Relaxed point defects in SePSClZn4 (I-4)

Each is one defect in a periodic cell, named by the atoms that it adds and removes. Nearby atoms may have rearranged, and its site needn't be the most stable one. Unless it was free, the lattice is the bulk crystal's, which may come from another functional.

P in place of one Se atom (Cl12P13S12Se11Zn48, charge -1), relaxed in r2SCAN:
96
Lattice="-8.4292 -8.4292 -5.4507 8.4292 -8.4292 -5.4507 5.6194 -5.6194 10.9014" pbc="T T T"
Zn 1.219 -15.287 -9.789
S -0.005 -14.031 -8.194
Zn -1.219 -15.408 -6.755
Zn 1.194 -12.695 -6.719
Se -2.804 -14.047 -5.461
Se 2.806 -14.049 -5.462
P -5.607 -11.224 -5.475
P -0.006 -11.237 -5.452
P 5.634 -11.25 -5.428
Se -2.815 -8.436 -5.443
Se 2.822 -8.432 -5.448
Zn 7.216 -10 -4.345
Zn 4.185 -18.077 -4.187
Zn 1.459 -15.658 -4.216
Zn -1.461 -12.451 -4.199
Zn 4.162 -12.453 -4.196
Zn -4.175 -10.038 -4.169
Zn 1.462 -10.026 -4.211
Zn -1.459 -6.83 -4.209
Zn 4.17 -6.81 -4.18
S 2.809 -16.856 -2.73
Cl 5.625 -14.055 -2.718
Cl 0 -14.047 -2.725
S -2.799 -11.25 -2.713
S 8.438 -11.251 -2.737
S 2.805 -11.237 -2.731
Cl -5.557 -8.477 -2.691
Cl 0.006 -8.427 -2.726
Cl 5.551 -8.378 -2.696
S -2.811 -5.629 -2.735
S 2.795 -5.606 -2.728
Zn 1.593 -18.207 -1.257
Zn 4.026 -15.509 -1.253
Zn 1.601 -12.586 -1.252
Zn 7.238 -12.579 -1.256
Zn 4.027 -9.863 -1.284
Zn 9.651 -9.877 -1.293
Zn -4.03 -6.992 -1.274
Zn -1.604 -4.253 -1.28
Zn 4.022 -4.259 -1.266
Zn -4.015 -12.595 -1.242
Zn -1.593 -9.886 -1.247
Zn 1.606 -6.962 -1.246
Se 0 -16.852 0.009
Se 5.622 -16.868 -0.01
P 8.429 -14.05 0.002
P -2.806 -14.047 0.025
P 2.812 -14.049 -0.004
Se 0.004 -11.244 0.008
Se 5.622 -11.228 -0.009
P -2.803 -8.422 -0.001
P 2.814 -8.43 0
P 8.427 -8.427 -0.028
Se 0.009 -5.604 -0.005
Zn 4.255 -18.48 1.229
Zn 6.965 -15.266 1.246
Zn 4.276 -12.835 1.242
Zn 6.98 -9.628 1.248
Zn -1.334 -7.213 1.241
Zn 4.276 -7.215 1.246
Zn 1.376 -3.997 1.248
Zn 1.353 -15.241 1.266
Zn 9.899 -12.851 1.255
Zn -1.36 -12.832 1.303
Zn 1.354 -9.633 1.253
Cl 2.814 -16.852 2.718
Cl 8.423 -16.859 2.724
S 11.225 -14.057 2.736
S 0.024 -14.04 2.74
S 5.619 -14.049 2.722
Cl -2.762 -11.179 2.69
Cl 2.82 -11.231 2.72
Cl 8.419 -11.234 2.718
S 0.011 -8.421 2.724
S 5.629 -8.421 2.725
Cl 2.826 -5.627 2.727
Zn 4.402 -15.396 4.199
Zn 10.045 -15.427 4.199
Zn 1.205 -12.681 4.21
Zn 6.842 -12.707 4.198
Zn -1.203 -9.803 4.173
Zn 4.412 -9.781 4.19
Zn 1.219 -7.074 4.201
Zn 6.83 -7.069 4.21
Zn -1.229 -15.253 4.343
Zn 12.478 -12.837 4.337
P 11.23 -11.252 5.418
P 5.622 -11.245 5.437
Se 2.821 -8.425 5.448
P -2.806 -14.046 5.45
P -0.008 -11.234 5.471
Se 2.81 -2.81 5.452
Zn 1.467 -10.028 6.692
Zn 7.043 -10.01 6.715
Zn 4.174 -6.836 6.746
Cl 5.571 -8.485 8.138

Se in place of one Cl atom (Cl11P12S12Se13Zn48, charge -1), relaxed in r2SCAN:
96
Lattice="-8.4292 -8.4292 -5.4507 8.4292 -8.4292 -5.4507 5.6194 -5.6194 10.9014" pbc="T T T"
Zn 1.346 -15.248 -9.641
S -0.001 -14.048 -8.175
Zn -1.216 -15.404 -6.691
Zn 1.209 -12.695 -6.687
P 0.026 -16.86 -5.467
Se 2.809 -14.067 -5.464
Se -2.815 -14.038 -5.465
P -0.024 -11.234 -5.463
P 5.609 -11.243 -5.454
Se 8.423 -8.428 -5.451
Se 2.802 -8.437 -5.442
Zn 4.142 -18.048 -4.191
Zn 4.13 -12.451 -4.209
Zn -4.147 -10.059 -4.189
Zn 1.459 -10.079 -4.197
Zn 7.073 -10.037 -4.202
Zn -1.455 -6.84 -4.202
Zn 4.159 -6.833 -4.193
Zn 1.34 -15.559 -4.103
Zn -1.346 -12.541 -4.111
S 2.792 -16.861 -2.736
Cl 5.615 -14.056 -2.728
Se -0.004 -14.048 -2.724
S 2.804 -11.259 -2.714
S 8.43 -11.252 -2.736
S -2.796 -11.247 -2.739
Cl -5.618 -8.434 -2.739
Cl -0.004 -8.437 -2.723
Cl 5.615 -8.442 -2.734
S -2.809 -5.63 -2.735
S 2.802 -5.629 -2.727
Zn 1.509 -12.71 -1.341
Zn -3.977 -12.59 -1.25
Zn 7.207 -12.59 -1.258
Zn 3.992 -9.903 -1.258
Zn 9.643 -9.894 -1.26
Zn -4.027 -6.976 -1.253
Zn 1.601 -6.989 -1.262
Zn -1.614 -4.272 -1.258
Zn 4.021 -4.272 -1.263
Zn 1.601 -18.186 -1.24
Zn 3.967 -15.519 -1.248
Zn -1.606 -9.922 -1.238
Se 5.614 -16.851 0.002
P 2.816 -14.025 0.013
P 8.425 -14.041 -0.001
Se -5.611 -11.245 -0.004
Se 0.016 -11.235 0.016
Se 5.624 -11.226 -0.003
P -2.812 -8.436 -0.005
P 2.812 -8.428 0.009
Se -0.004 -5.628 -0.009
P 2.808 -2.813 -0.005
Zn 1.359 -15.262 1.239
Zn -1.352 -12.838 1.233
Zn 9.886 -12.83 1.25
Zn 6.976 -9.598 1.247
Zn 4.297 -7.223 1.247
Zn 1.355 -4.031 1.249
Zn 4.272 -18.462 1.252
Zn 6.968 -15.254 1.255
Zn 4.281 -12.833 1.251
Zn 1.35 -9.639 1.259
Zn -1.357 -7.229 1.252
Cl 2.816 -16.868 2.722
Cl 8.437 -16.854 2.715
S -0.002 -14.053 2.723
S 5.631 -14.04 2.728
S 11.225 -14.041 2.735
Cl -2.818 -11.237 2.734
Cl 2.813 -11.238 2.74
Cl 8.435 -11.239 2.731
S -0.002 -8.425 2.735
S 5.632 -8.418 2.737
Cl 2.809 -5.621 2.727
Zn 6.923 -6.966 4.113
Zn -1.207 -15.397 4.196
Zn 4.41 -15.4 4.185
Zn 10.019 -15.399 4.198
Zn 1.2 -12.698 4.19
Zn 6.839 -12.691 4.199
Zn 12.438 -12.688 4.199
Zn -1.222 -9.779 4.199
Zn 4.437 -9.762 4.189
Zn 1.212 -7.069 4.199
Se 2.802 -14.054 5.446
P -0.004 -11.236 5.449
P 5.618 -11.239 5.451
P 11.23 -11.235 5.457
Se 2.814 -8.428 5.45
Se 8.419 -8.432 5.466
P 5.615 -5.645 5.463
Zn 1.462 -10.032 6.697
Zn 7.083 -10.029 6.699
Zn 4.154 -6.818 6.719
Cl 5.614 -8.437 8.187
